Relaxed structures: Cmcm V2B3(010) on Fm-3m TaN(100)

1 cell of V2B3(010) on 1 of TaN(100), with [100] along [011]; the film is strained by +4.5% and +2.8% in the plane and −1.1% along its normal. The learned potential PET-MAD placed the film on the substrate, for up to three pairs of terminations. DFT then relaxed up to 6 Å on each side of the interface, with the rest of the substrate held and the rest of the film rigid, and the same atoms of each slab alone.

The interface (12 B, 6 N, 6 Ta and 8 V atoms), relaxed in r2SCAN+rVV10:
32
Lattice="3.1032 0 0 0 3.1032 0 0 0 43.2" pbc="T T F"
N 2.826 3.003 6.871
Ta 1.272 1.448 7.233
Ta 2.865 3.025 9.158
N 1.314 1.476 9.409
N 2.802 3.011 11.413
Ta 1.259 1.462 11.624
Ta 2.887 0.186 13.665
N 1.341 1.753 13.701
Ta 1.286 1.472 15.773
N 2.841 3.044 15.93
N 1.294 1.54 17.958
Ta 2.846 3.097 18.201
V 1.289 1.522 19.99
B 2.84 3.074 20.616
B 2.839 1.52 21.542
V 1.287 3.069 22.398
B 2.839 1.518 23.257
B 2.839 3.069 24.091
V 1.288 1.518 24.95
B 2.839 3.07 25.81
B 2.838 1.517 26.739
V 1.287 3.069 27.378
V 2.838 1.516 29.027
B 1.286 3.068 29.666
B 1.287 1.517 30.595
V 2.838 3.069 31.455
B 1.287 1.519 32.316
B 1.287 3.07 33.146
V 2.838 1.518 33.984
B 1.284 3.071 34.872
B 1.285 1.516 35.825
V 2.836 3.07 36.31

The strained slab of Cmcm V2B3(010) alone (12 B and 8 V atoms), relaxed in r2SCAN+rVV10:
20
Lattice="3.1032 0 0 0 3.1032 0 0 0 30.24" pbc="T T F"
V 1.281 1.495 6.967
B 2.833 3.047 7.516
B 2.833 1.495 8.427
V 1.281 3.047 9.333
B 2.833 1.495 10.174
B 2.833 3.047 11.007
V 1.281 1.495 11.865
B 2.832 3.047 12.725
B 2.832 1.494 13.655
V 1.281 3.046 14.293
V 2.831 1.494 15.942
B 1.28 3.045 16.581
B 1.281 1.494 17.51
V 2.832 3.046 18.37
B 1.28 1.496 19.23
B 1.28 3.047 20.061
V 2.832 1.495 20.899
B 1.278 3.048 21.787
B 1.278 1.493 22.741
V 2.829 3.047 23.225
